Relaxed surfaces of CuAl5S8 (F-43m)

Miller indices refer to the conventional cell with roughly a = 9.9 Å. A slab's termination, or an adsorbate's site, needn't be the most stable one. Unless it was free, the lattice is the bulk crystal's, which may come from another functional.

A (110) slab with CO added as an adsorbate (15 Al, 1 C, 3 Cu, 1 O and 24 S atoms), relaxed in r2SCAN+rVV10 with the first 31 atoms held:
44
Lattice="7.0206 0 0 0 9.9287 0 0 0 24.9015" pbc="T T F"
S 0 6.037 5.77
S 0 1.565 5.947
Al 0 3.912 6.396
Al 0 7.436 7.541
S 1.849 8.827 7.582
S 5.172 8.827 7.582
Al 1.475 1.173 7.795
Al 5.545 1.173 7.795
S 1.75 3.54 7.762
S 5.271 3.54 7.762
Cu 3.51 4.723 8.169
S 3.51 1.157 9.256
Al 0 3.687 9.434
Al 3.51 8.675 9.395
S 0 1.332 9.504
S 0 6.123 9.536
S 3.51 6.345 9.553
Al 3.51 2.429 11.201
S 1.674 3.823 11.201
S 5.347 3.823 11.201
Al 1.81 6.351 11.201
Al 5.211 6.351 11.201
S 1.904 8.659 11.201
S 5.117 8.659 11.201
Cu 0 9.777 11.201
S 3.51 6.345 12.848
S 0 1.332 12.898
S 0 6.123 12.865
Al 0 3.687 12.968
Al 3.51 8.675 13.006
S 3.51 1.157 13.145
Al 1.488 1.212 14.594
Al 5.533 1.212 14.594
S 1.784 3.605 14.6
S 5.236 3.603 14.599
Cu 3.512 5.154 14.774
Al 7.02 7.457 14.84
S 1.845 8.847 14.819
S 5.174 8.848 14.821
Al -0.001 3.923 15.941
S 0 1.599 16.428
C 3.506 6.062 16.372
S 7.016 6.045 16.606
O 3.501 6.591 17.372

A (110) slab with CO added as an adsorbate (15 Al, 1 C, 3 Cu, 1 O and 24 S atoms), relaxed in r2SCAN+rVV10 with the first 31 atoms held:
44
Lattice="7.0206 0 0 0 9.9287 0 0 0 24.9015" pbc="T T F"
S 0 6.037 5.77
S 0 1.565 5.947
Al 0 3.912 6.396
Al 0 7.436 7.541
S 1.849 8.827 7.582
S 5.172 8.827 7.582
Al 1.475 1.173 7.795
Al 5.545 1.173 7.795
S 1.75 3.54 7.762
S 5.271 3.54 7.762
Cu 3.51 4.723 8.169
S 3.51 1.157 9.256
Al 0 3.687 9.434
Al 3.51 8.675 9.395
S 0 1.332 9.504
S 0 6.123 9.536
S 3.51 6.345 9.553
Al 3.51 2.429 11.201
S 1.674 3.823 11.201
S 5.347 3.823 11.201
Al 1.81 6.351 11.201
Al 5.211 6.351 11.201
S 1.904 8.659 11.201
S 5.117 8.659 11.201
Cu 0 9.777 11.201
S 3.51 6.345 12.848
S 0 1.332 12.898
S 0 6.123 12.865
Al 0 3.687 12.968
Al 3.51 8.675 13.006
S 3.51 1.157 13.145
Cu 3.466 4.732 14.245
Al 5.53 1.175 14.563
S 5.232 3.542 14.614
Al 1.525 1.186 14.68
S 1.691 3.572 14.65
S 1.776 8.79 14.781
S 5.13 8.835 14.831
Al 6.966 7.417 14.854
Al 6.946 3.922 16.005
C 2.796 1.186 16.416
S 6.914 1.582 16.475
S 6.92 6.04 16.645
O 3.294 1.17 17.427

A (110) slab with CO added as an adsorbate (15 Al, 1 C, 3 Cu, 1 O and 24 S atoms), relaxed in r2SCAN+rVV10 with the first 31 atoms held:
44
Lattice="7.0206 0 0 0 9.9287 0 0 0 24.9015" pbc="T T F"
S 0 6.037 5.77
S 0 1.565 5.947
Al 0 3.912 6.396
Al 0 7.436 7.541
S 1.849 8.827 7.582
S 5.172 8.827 7.582
Al 1.475 1.173 7.795
Al 5.545 1.173 7.795
S 1.75 3.54 7.762
S 5.271 3.54 7.762
Cu 3.51 4.723 8.169
S 3.51 1.157 9.256
Al 0 3.687 9.434
Al 3.51 8.675 9.395
S 0 1.332 9.504
S 0 6.123 9.536
S 3.51 6.345 9.553
Al 3.51 2.429 11.201
S 1.674 3.823 11.201
S 5.347 3.823 11.201
Al 1.81 6.351 11.201
Al 5.211 6.351 11.201
S 1.904 8.659 11.201
S 5.117 8.659 11.201
Cu 0 9.777 11.201
S 3.51 6.345 12.848
S 0 1.332 12.898
S 0 6.123 12.865
Al 0 3.687 12.968
Al 3.51 8.675 13.006
S 3.51 1.157 13.145
Cu 3.558 4.705 14.229
Al 1.476 1.162 14.6
Al 5.543 1.178 14.599
S 1.768 3.54 14.649
S 5.322 3.541 14.705
Al 7.001 7.48 14.812
S 1.852 8.818 14.803
S 5.148 8.838 14.806
Al 0.092 3.891 16.117
S 0.002 1.478 16.426
S 6.928 6.094 16.569
C 1.361 3.981 17.843
O 2.092 4.103 18.69

A (110) slab (15 Al, 3 Cu and 24 S atoms), relaxed in HSE06+D4 with the first 31 atoms held:
42
Lattice="7.0206 0 0 0 9.9287 0 0 0 24.9015" pbc="T T F"
S 0 6.037 5.77
S 0 1.565 5.947
Al 0 3.912 6.396
Al 0 7.436 7.541
S 1.849 8.827 7.582
S 5.172 8.827 7.582
Al 1.475 1.173 7.795
Al 5.545 1.173 7.795
S 1.75 3.54 7.762
S 5.271 3.54 7.762
Cu 3.51 4.723 8.169
S 3.51 1.157 9.256
Al 0 3.687 9.434
Al 3.51 8.675 9.395
S 0 1.332 9.504
S 0 6.123 9.536
S 3.51 6.345 9.553
Al 3.51 2.429 11.201
S 1.674 3.823 11.201
S 5.347 3.823 11.201
Al 1.81 6.351 11.201
Al 5.211 6.351 11.201
S 1.904 8.659 11.201
S 5.117 8.659 11.201
Cu 0 9.777 11.201
S 3.51 6.345 12.848
S 0 1.332 12.898
S 0 6.123 12.865
Al 0 3.687 12.968
Al 3.51 8.675 13.006
S 3.51 1.157 13.145
Cu 3.51 4.73 14.251
Al 1.473 1.172 14.586
Al 5.547 1.172 14.586
S 1.741 3.524 14.615
S 5.28 3.524 14.615
Al 0 7.444 14.829
S 1.844 8.833 14.793
S 5.177 8.833 14.793
Al 0 3.903 15.973
S 0 1.564 16.426
S 0 6.03 16.586

A (110) slab with CO added as an adsorbate (15 Al, 1 C, 3 Cu, 1 O and 24 S atoms), relaxed in HSE06+D4 with the first 31 atoms held:
44
Lattice="7.0206 0 0 0 9.9287 0 0 0 24.9015" pbc="T T F"
S 0 6.037 5.77
S 0 1.565 5.947
Al 0 3.912 6.396
Al 0 7.436 7.541
S 1.849 8.827 7.582
S 5.172 8.827 7.582
Al 1.475 1.173 7.795
Al 5.545 1.173 7.795
S 1.75 3.54 7.762
S 5.271 3.54 7.762
Cu 3.51 4.723 8.169
S 3.51 1.157 9.256
Al 0 3.687 9.434
Al 3.51 8.675 9.395
S 0 1.332 9.504
S 0 6.123 9.536
S 3.51 6.345 9.553
Al 3.51 2.429 11.201
S 1.674 3.823 11.201
S 5.347 3.823 11.201
Al 1.81 6.351 11.201
Al 5.211 6.351 11.201
S 1.904 8.659 11.201
S 5.117 8.659 11.201
Cu 0 9.777 11.201
S 3.51 6.345 12.848
S 0 1.332 12.898
S 0 6.123 12.865
Al 0 3.687 12.968
Al 3.51 8.675 13.006
S 3.51 1.157 13.145
Al 1.488 1.215 14.574
Al 5.533 1.214 14.574
S 1.779 3.589 14.57
S 5.242 3.589 14.57
Cu 3.51 5.149 14.767
Al 0 7.467 14.804
S 1.842 8.855 14.792
S 5.179 8.855 14.792
Al 0 3.912 15.904
S 0 1.598 16.399
C 3.51 6.057 16.41
S 0 6.039 16.559
O 3.51 6.569 17.408
